Relaxed structures: Zn0.5Mg0.5S0.4375Se0.1875Te0.375/ZnSe on ZnSe(110)

Each layer is strained to the substrate's lattice, and an alloy is one quasirandom cell.

Bulk Zn0.5Mg0.5S0.4375Se0.1875Te0.375, strained in its (110) plane (8 Mg, 7 S, 3 Se, 6 Te and 8 Zn atoms), relaxed in r2SCAN+rVV10:
32
Lattice="7.9861 0 0 0 11.294 0 0 0 8.531" pbc="T T T"
S 6.067 4.313 0.963
Mg 4.051 5.73 1.024
Zn 7.94 5.696 0.973
Zn 4.189 11.156 1.04
S 1.94 4.481 1.095
S 6.001 9.716 1.061
Te 2.002 9.772 1.06
Zn 7.81 11.194 1.142
Mg 1.88 2.912 2.948
Zn 5.948 8.4 2.986
Te 4.086 1.399 3.107
Se 7.864 6.927 3.087
S 4.12 6.969 3.135
Se 7.94 1.29 3.173
Mg 6.159 3.146 3.195
Mg 2.051 8.215 3.294
Zn 0.028 11.243 5.25
Te 2.011 4.352 5.274
Mg 4.22 5.902 5.349
Te 6.005 9.621 5.319
Mg 3.821 11.21 5.349
S 6.022 4.302 5.412
Se 1.881 9.621 5.405
Mg 7.811 5.902 5.455
Zn 6.028 3.106 7.44
Te 7.921 1.331 7.48
S 4.027 7.089 7.508
Zn 1.974 8.293 7.477
Te 4.048 1.459 7.554
S 7.946 7.055 7.609
Mg 1.941 3.107 7.673
Zn 6.004 8.381 7.657

A superlattice of the two layers (16 Mg, 14 S, 38 Se, 12 Te and 48 Zn atoms), relaxed in r2SCAN:
128
Lattice="7.9861 0 0 0 11.294 0 0 0 33.034" pbc="T T T"
S 1.928 4.27 0.947
Zn 4.16 11.247 0.938
Zn 7.954 5.547 0.956
S 5.997 9.814 1.019
S 6.055 4.197 1.07
Mg 4.014 5.56 1.095
Te 1.993 9.845 1.059
Zn 7.826 11.284 1.11
Mg 1.843 2.879 2.92
Zn 5.937 8.392 2.883
Se 7.862 6.906 3.005
Te 4.061 1.392 3.084
S 4.097 6.961 3.096
Se 7.915 1.278 3.206
Mg 2.032 8.219 3.231
Mg 6.137 3.111 3.31
Te 1.981 4.384 5.206
Zn 0.02 11.181 5.239
Mg 4.184 5.945 5.337
Te 5.99 9.564 5.265
Mg 3.812 11.168 5.306
S 5.994 4.352 5.44
Mg 7.786 5.951 5.403
Se 1.879 9.574 5.385
Te 7.909 1.323 7.433
Zn 6.013 3.098 7.431
Te 4.035 1.441 7.5
S 4.004 7.072 7.514
Zn 1.958 8.278 7.481
Mg 1.935 3.097 7.583
S 7.929 7.044 7.588
Zn 5.981 8.362 7.628
S 6.046 4.29 9.486
Mg 4.026 5.686 9.538
Zn 7.923 5.669 9.473
S 5.973 9.721 9.546
Zn 4.168 11.171 9.547
S 1.919 4.443 9.556
Te 1.982 9.778 9.579
Zn 7.787 11.195 9.624
Mg 1.843 2.909 11.427
Zn 5.901 8.374 11.446
Te 4.054 1.402 11.63
S 4.081 6.947 11.632
Se 7.834 6.92 11.575
Se 7.904 1.29 11.652
Mg 6.126 3.155 11.721
Mg 2.019 8.196 11.792
Te 1.973 4.398 13.725
Zn 0.019 11.187 13.685
Te 5.976 9.578 13.788
S 5.989 4.35 13.903
Mg 4.173 5.945 13.884
Se 1.872 9.578 13.929
Mg 3.796 11.179 13.853
Mg 7.784 5.957 13.973
Te 7.946 1.324 15.868
Zn 6.012 3.049 15.853
Te 4.026 1.416 16.055
Mg 1.959 3.097 16.079
S 3.973 7.092 16.078
S 7.955 7.092 16.148
Zn 1.961 8.369 16.091
Zn 5.965 8.355 16.145
Se 5.998 4.314 17.984
Zn 4.02 5.762 18.018
Zn 7.956 5.767 18.079
Se 1.997 9.826 18.064
Se 5.986 9.81 18.107
Zn 7.972 11.226 18.069
Se 1.991 4.409 18.197
Zn 4.005 11.227 18.165
Se 0.011 1.424 20.022
Zn 6.005 2.858 19.986
Se 4.008 1.432 20.09
Zn 2.008 2.846 20.087
Se 0.005 7.091 20.125
Se 4.019 7.078 20.087
Zn 2.016 8.471 20.1
Zn 6.001 8.484 20.153
Se 6.017 4.224 22.036
Zn 0.03 0.045 22.057
Zn 4.017 0.042 22.103
Se 2.021 4.233 22.102
Zn 0.022 5.639 22.088
Zn 4.023 5.64 22.062
Se 2.024 9.916 22.071
Se 6.015 9.929 22.109
Se 0.036 1.424 24.079
Se 4.028 1.434 24.099
Zn 2.03 2.837 24.108
Zn 6.03 2.838 24.061
Se 0.032 7.068 24.073
Se 4.03 7.063 24.06
Zn 2.033 8.478 24.058
Zn 6.024 8.483 24.087
Zn 0.036 0.002 26.076
Se 6.026 4.242 26.072
Se 2.03 4.252 26.095
Zn 0.033 5.66 26.072
Zn 4.033 5.66 26.069
Se 2.032 9.884 26.059
Se 6.025 9.882 26.094
Zn 4.031 11.293 26.075
Se 0.032 1.41 28.086
Se 4.021 1.414 28.065
Zn 2.027 2.828 28.084
Zn 6.022 2.819 28.073
Se 0.029 7.067 28.073
Se 4.021 7.062 28.076
Zn 2.028 8.482 28.063
Zn 6.018 8.477 28.104
Zn 0.003 5.624 30.043
Zn 0.016 0.025 30.113
Zn 4.016 0.025 30.075
Se 2.011 4.222 30.093
Se 6.002 4.216 30.085
Zn 4.018 5.639 30.069
Se 2.012 9.898 30.051
Se 6.009 9.901 30.101
Se 7.956 7.02 32.043
Zn 1.988 8.384 31.969
Se 7.962 1.418 32.138
Se 4.02 1.457 32.059
Zn 1.979 2.838 32.131
Se 4.027 7.051 32.055
Zn 6.004 8.499 32.104
Zn 6.01 2.884 32.15
